Relaxed structures from a DFT study of atomic H adsorbed on diamond(100)-(2×1), with one H on each dimer atom

They can include metastable forms and reference structures, such as a clean host or a free molecule. Learned potentials proposed many of the starting structures, and made any amorphous part.

A slab (C128H33, net moment 1 μB), relaxed in r2SCAN+rVV10 with the first 64 atoms held:
161
Lattice="10.0616 0 0 0 10.0616 0 0 0 25" pbc="T T F"
H 0 0.053 5.001
H 2.515 0.054 5
H 5.031 0.055 5
H 7.546 0.054 5
H 0 2.539 5.028
H 2.516 2.54 5.028
H 5.031 2.541 5.029
H 7.546 2.54 5.028
H 0 5.085 5
H 2.516 5.085 5
H 5.031 5.085 5.001
H 7.546 5.085 5
H 0 7.57 5.028
H 2.517 7.57 5.029
H 5.031 7.57 5.028
H 7.545 7.57 5.029
C 0 0.473 6.012
C 2.515 0.473 6.011
C 5.031 0.474 6.012
C 7.546 0.473 6.011
C 0 2.096 6.029
C 2.515 2.097 6.029
C 5.031 2.097 6.03
C 7.546 2.097 6.029
C 0 5.504 6.012
C 2.515 5.504 6.012
C 5.031 5.504 6.012
C 7.546 5.504 6.012
C 0 7.127 6.03
C 2.516 7.127 6.03
C 5.031 7.127 6.029
C 7.546 7.127 6.03
C 1.258 0.11 6.818
C 3.773 0.11 6.818
C 6.288 0.11 6.818
C 8.804 0.11 6.818
C 1.258 2.446 6.843
C 3.773 2.446 6.844
C 6.289 2.446 6.844
C 8.804 2.446 6.843
C 1.258 5.141 6.818
C 3.773 5.141 6.819
C 6.288 5.141 6.819
C 8.804 5.141 6.818
C 1.258 7.477 6.843
C 3.774 7.477 6.843
C 6.288 7.477 6.843
C 8.804 7.477 6.843
C 1.258 3.808 7.638
C 3.773 3.808 7.638
C 6.289 3.808 7.638
C 8.804 3.808 7.638
C 1.258 8.839 7.638
C 3.773 8.839 7.638
C 6.288 8.839 7.638
C 8.804 8.839 7.638
C 1.258 1.258 7.823
C 3.773 1.258 7.823
C 6.288 1.258 7.823
C 8.804 1.258 7.823
C 1.258 6.289 7.823
C 3.773 6.289 7.824
C 6.288 6.289 7.824
C 8.804 6.289 7.823
C 0 3.809 8.563
C 2.515 3.809 8.563
C 5.031 3.808 8.563
C 7.546 3.809 8.563
C 0 8.839 8.563
C 2.515 8.839 8.563
C 5.031 8.84 8.563
C 7.546 8.839 8.563
C 0 1.261 8.675
C 2.515 1.261 8.675
C 5.031 1.261 8.675
C 7.546 1.261 8.675
C 0 6.292 8.675
C 2.515 6.292 8.675
C 5.031 6.292 8.675
C 7.546 6.292 8.675
C 0 2.556 9.457
C 2.515 2.556 9.457
C 5.031 2.556 9.457
C 7.546 2.556 9.456
C 0 7.587 9.457
C 2.515 7.587 9.457
C 5.031 7.587 9.457
C 7.546 7.587 9.457
C 0 0.008 9.569
C 2.515 0.008 9.569
C 5.031 0.008 9.569
C 7.546 0.008 9.569
C 0 5.039 9.569
C 2.515 5.039 9.569
C 5.031 5.039 9.569
C 7.546 5.039 9.569
C 1.258 2.558 10.308
C 3.773 2.558 10.308
C 6.288 2.558 10.308
C 8.804 2.558 10.308
C 1.258 7.589 10.308
C 3.773 7.589 10.308
C 6.288 7.59 10.308
C 8.804 7.589 10.308
C 1.258 0.009 10.494
C 3.773 0.009 10.494
C 6.288 0.009 10.494
C 8.804 0.009 10.494
C 1.258 5.04 10.494
C 3.773 5.04 10.494
C 6.289 5.04 10.494
C 8.804 5.04 10.494
C 1.258 1.371 11.289
C 3.773 1.371 11.289
C 6.289 1.371 11.289
C 8.804 1.371 11.289
C 1.258 3.707 11.313
C 3.773 3.707 11.313
C 6.289 3.707 11.312
C 8.804 3.707 11.313
C 1.258 6.402 11.289
C 3.773 6.402 11.289
C 6.289 6.402 11.289
C 8.804 6.402 11.289
C 1.258 8.738 11.313
C 3.773 8.738 11.313
C 6.288 8.738 11.313
C 8.804 8.738 11.313
C 0 1.722 12.102
C 2.515 1.722 12.102
C 5.031 1.722 12.102
C 7.546 1.722 12.102
C 0 3.344 12.119
C 2.515 3.344 12.12
C 5.031 3.344 12.118
C 7.546 3.344 12.118
C 0 6.752 12.102
C 2.515 6.752 12.103
C 5.031 6.753 12.101
C 7.546 6.753 12.101
C 0 8.375 12.119
C 2.515 8.375 12.12
C 5.031 8.375 12.119
C 7.546 8.375 12.119
H 0 1.281 13.105
H 2.516 1.281 13.105
H 5.031 1.282 13.105
H 7.546 1.282 13.105
H 0 3.764 13.131
H 2.516 3.764 13.131
H 5.034 3.765 13.13
H 7.543 3.765 13.13
H 0 6.311 13.105
H 2.516 6.312 13.105
H 5.034 6.31 13.104
H 7.543 6.31 13.104
H 0 8.794 13.131
H 2.515 8.794 13.131
H 5.031 8.794 13.131
H 7.546 8.794 13.131
H 6.258 5.064 14.57

A slab (C128H33, net moment 1 μB), relaxed in r2SCAN+rVV10 with the first 64 atoms held:
161
Lattice="10.0616 0 0 0 10.0616 0 0 0 25" pbc="T T F"
H 0 0.053 5.001
H 2.515 0.054 5
H 5.031 0.055 5
H 7.546 0.054 5
H 0 2.539 5.028
H 2.516 2.54 5.028
H 5.031 2.541 5.029
H 7.546 2.54 5.028
H 0 5.085 5
H 2.516 5.085 5
H 5.031 5.085 5.001
H 7.546 5.085 5
H 0 7.57 5.028
H 2.517 7.57 5.029
H 5.031 7.57 5.028
H 7.545 7.57 5.029
C 0 0.473 6.012
C 2.515 0.473 6.011
C 5.031 0.474 6.012
C 7.546 0.473 6.011
C 0 2.096 6.029
C 2.515 2.097 6.029
C 5.031 2.097 6.03
C 7.546 2.097 6.029
C 0 5.504 6.012
C 2.515 5.504 6.012
C 5.031 5.504 6.012
C 7.546 5.504 6.012
C 0 7.127 6.03
C 2.516 7.127 6.03
C 5.031 7.127 6.029
C 7.546 7.127 6.03
C 1.258 0.11 6.818
C 3.773 0.11 6.818
C 6.288 0.11 6.818
C 8.804 0.11 6.818
C 1.258 2.446 6.843
C 3.773 2.446 6.844
C 6.289 2.446 6.844
C 8.804 2.446 6.843
C 1.258 5.141 6.818
C 3.773 5.141 6.819
C 6.288 5.141 6.819
C 8.804 5.141 6.818
C 1.258 7.477 6.843
C 3.774 7.477 6.843
C 6.288 7.477 6.843
C 8.804 7.477 6.843
C 1.258 3.808 7.638
C 3.773 3.808 7.638
C 6.289 3.808 7.638
C 8.804 3.808 7.638
C 1.258 8.839 7.638
C 3.773 8.839 7.638
C 6.288 8.839 7.638
C 8.804 8.839 7.638
C 1.258 1.258 7.823
C 3.773 1.258 7.823
C 6.288 1.258 7.823
C 8.804 1.258 7.823
C 1.258 6.289 7.823
C 3.773 6.289 7.824
C 6.288 6.289 7.824
C 8.804 6.289 7.823
C 0 3.808 8.563
C 2.515 3.809 8.563
C 5.031 3.808 8.563
C 7.546 3.808 8.563
C 0 8.84 8.563
C 2.515 8.839 8.563
C 5.031 8.84 8.563
C 7.546 8.84 8.563
C 0 1.261 8.675
C 2.515 1.261 8.675
C 5.031 1.261 8.675
C 7.546 1.261 8.675
C 0 6.292 8.675
C 2.515 6.292 8.675
C 5.031 6.292 8.675
C 7.546 6.292 8.675
C 0 2.556 9.456
C 2.515 2.556 9.457
C 5.031 2.556 9.457
C 7.546 2.556 9.456
C 0.001 7.586 9.456
C 2.515 7.587 9.457
C 5.03 7.587 9.457
C 7.546 7.587 9.456
C 0 0.009 9.569
C 2.515 0.009 9.569
C 5.031 0.009 9.569
C 7.546 0.009 9.569
C 0 5.039 9.568
C 2.515 5.039 9.569
C 5.03 5.039 9.569
C 7.546 5.039 9.568
C 1.258 2.558 10.308
C 3.773 2.558 10.308
C 6.288 2.558 10.308
C 8.804 2.558 10.308
C 1.258 7.589 10.308
C 3.773 7.589 10.309
C 6.288 7.59 10.307
C 8.804 7.59 10.307
C 1.258 0.009 10.494
C 3.773 0.009 10.494
C 6.288 0.009 10.494
C 8.804 0.009 10.494
C 1.258 5.04 10.494
C 3.773 5.04 10.495
C 6.288 5.039 10.494
C 8.804 5.039 10.494
C 1.258 1.371 11.289
C 3.773 1.371 11.289
C 6.288 1.371 11.289
C 8.804 1.371 11.289
C 1.258 3.707 11.313
C 3.773 3.707 11.313
C 6.288 3.707 11.313
C 8.804 3.707 11.313
C 1.258 6.402 11.289
C 3.773 6.402 11.29
C 6.288 6.401 11.288
C 8.805 6.401 11.288
C 1.258 8.738 11.313
C 3.773 8.738 11.313
C 6.288 8.739 11.313
C 8.804 8.739 11.313
C 0 1.722 12.102
C 2.515 1.722 12.103
C 5.031 1.722 12.103
C 7.546 1.722 12.102
C 0 3.344 12.12
C 2.515 3.344 12.12
C 5.031 3.344 12.12
C 7.546 3.344 12.119
C 0 6.753 12.103
C 2.515 6.752 12.103
C 5.031 6.753 12.103
C 7.546 6.755 12.093
C 0 8.375 12.12
C 2.515 8.375 12.12
C 5.031 8.375 12.12
C 7.546 8.376 12.119
H 0 1.281 13.105
H 2.515 1.281 13.105
H 5.031 1.281 13.105
H 7.546 1.282 13.105
H 2.515 3.764 13.131
H 5.033 3.764 13.131
H 7.546 3.765 13.13
H 10.06 3.764 13.131
H 2.515 6.312 13.105
H 5.034 6.311 13.105
H 7.546 6.308 13.109
H 10.058 6.311 13.105
H -0.001 8.794 13.131
H 2.515 8.794 13.131
H 5.031 8.794 13.131
H 7.546 8.79 13.132
H 7.551 5.629 14.613

A slab (C128H33, net moment 1 μB), relaxed in r2SCAN+rVV10 with the first 64 atoms held:
161
Lattice="10.0616 0 0 0 10.0616 0 0 0 25" pbc="T T F"
H 0 0.053 5.001
H 2.515 0.054 5
H 5.031 0.055 5
H 7.546 0.054 5
H 0 2.539 5.028
H 2.516 2.54 5.028
H 5.031 2.541 5.029
H 7.546 2.54 5.028
H 0 5.085 5
H 2.516 5.085 5
H 5.031 5.085 5.001
H 7.546 5.085 5
H 0 7.57 5.028
H 2.517 7.57 5.029
H 5.031 7.57 5.028
H 7.545 7.57 5.029
C 0 0.473 6.012
C 2.515 0.473 6.011
C 5.031 0.474 6.012
C 7.546 0.473 6.011
C 0 2.096 6.029
C 2.515 2.097 6.029
C 5.031 2.097 6.03
C 7.546 2.097 6.029
C 0 5.504 6.012
C 2.515 5.504 6.012
C 5.031 5.504 6.012
C 7.546 5.504 6.012
C 0 7.127 6.03
C 2.516 7.127 6.03
C 5.031 7.127 6.029
C 7.546 7.127 6.03
C 1.258 0.11 6.818
C 3.773 0.11 6.818
C 6.288 0.11 6.818
C 8.804 0.11 6.818
C 1.258 2.446 6.843
C 3.773 2.446 6.844
C 6.289 2.446 6.844
C 8.804 2.446 6.843
C 1.258 5.141 6.818
C 3.773 5.141 6.819
C 6.288 5.141 6.819
C 8.804 5.141 6.818
C 1.258 7.477 6.843
C 3.774 7.477 6.843
C 6.288 7.477 6.843
C 8.804 7.477 6.843
C 1.258 3.808 7.638
C 3.773 3.808 7.638
C 6.289 3.808 7.638
C 8.804 3.808 7.638
C 1.258 8.839 7.638
C 3.773 8.839 7.638
C 6.288 8.839 7.638
C 8.804 8.839 7.638
C 1.258 1.258 7.823
C 3.773 1.258 7.823
C 6.288 1.258 7.823
C 8.804 1.258 7.823
C 1.258 6.289 7.823
C 3.773 6.289 7.824
C 6.288 6.289 7.824
C 8.804 6.289 7.823
C 0 3.809 8.563
C 2.515 3.809 8.563
C 5.031 3.808 8.563
C 7.546 3.809 8.563
C 0 8.839 8.563
C 2.515 8.839 8.563
C 5.031 8.839 8.563
C 7.546 8.839 8.563
C 0 1.261 8.675
C 2.515 1.261 8.675
C 5.031 1.261 8.675
C 7.546 1.261 8.675
C 0 6.292 8.675
C 2.515 6.292 8.675
C 5.031 6.292 8.675
C 7.546 6.292 8.675
C 0 2.556 9.457
C 2.515 2.556 9.457
C 5.031 2.556 9.457
C 7.546 2.556 9.457
C 0 7.586 9.457
C 2.515 7.587 9.457
C 5.031 7.587 9.457
C 7.546 7.587 9.457
C 0 0.008 9.569
C 2.515 0.008 9.569
C 5.031 0.008 9.569
C 7.546 0.008 9.569
C 0 5.039 9.569
C 2.515 5.039 9.569
C 5.031 5.039 9.569
C 7.546 5.039 9.569
C 1.258 2.558 10.308
C 3.773 2.558 10.308
C 6.288 2.558 10.308
C 8.804 2.558 10.308
C 1.258 7.589 10.308
C 3.773 7.589 10.308
C 6.288 7.589 10.308
C 8.804 7.589 10.308
C 1.258 0.009 10.494
C 3.773 0.009 10.494
C 6.288 0.009 10.494
C 8.804 0.009 10.494
C 1.258 5.04 10.494
C 3.773 5.04 10.494
C 6.288 5.04 10.494
C 8.804 5.04 10.494
C 1.258 1.371 11.289
C 3.773 1.371 11.289
C 6.288 1.371 11.289
C 8.804 1.371 11.289
C 1.258 3.707 11.313
C 3.773 3.707 11.312
C 6.289 3.707 11.313
C 8.804 3.707 11.313
C 1.258 6.402 11.289
C 3.773 6.402 11.289
C 6.289 6.402 11.289
C 8.804 6.402 11.289
C 1.258 8.738 11.313
C 3.773 8.738 11.313
C 6.288 8.738 11.313
C 8.804 8.738 11.313
C 0 1.721 12.102
C 2.515 1.721 12.102
C 5.031 1.721 12.102
C 7.546 1.721 12.102
C 0 3.344 12.12
C 2.516 3.344 12.118
C 5.03 3.344 12.118
C 7.546 3.344 12.12
C 0 6.752 12.103
C 2.516 6.753 12.101
C 5.03 6.753 12.101
C 7.546 6.752 12.103
C 0 8.375 12.12
C 2.515 8.375 12.12
C 5.031 8.375 12.12
C 7.546 8.375 12.12
H 0 1.281 13.105
H 2.516 1.281 13.105
H 5.03 1.281 13.105
H 7.546 1.281 13.105
H 0 3.764 13.131
H 2.519 3.765 13.13
H 5.027 3.765 13.13
H 7.546 3.764 13.131
H 0 6.311 13.105
H 2.519 6.31 13.104
H 5.027 6.31 13.104
H 7.546 6.311 13.105
H 0 8.794 13.131
H 2.516 8.793 13.131
H 5.03 8.793 13.131
H 7.546 8.794 13.131
H 3.758 5.061 14.555
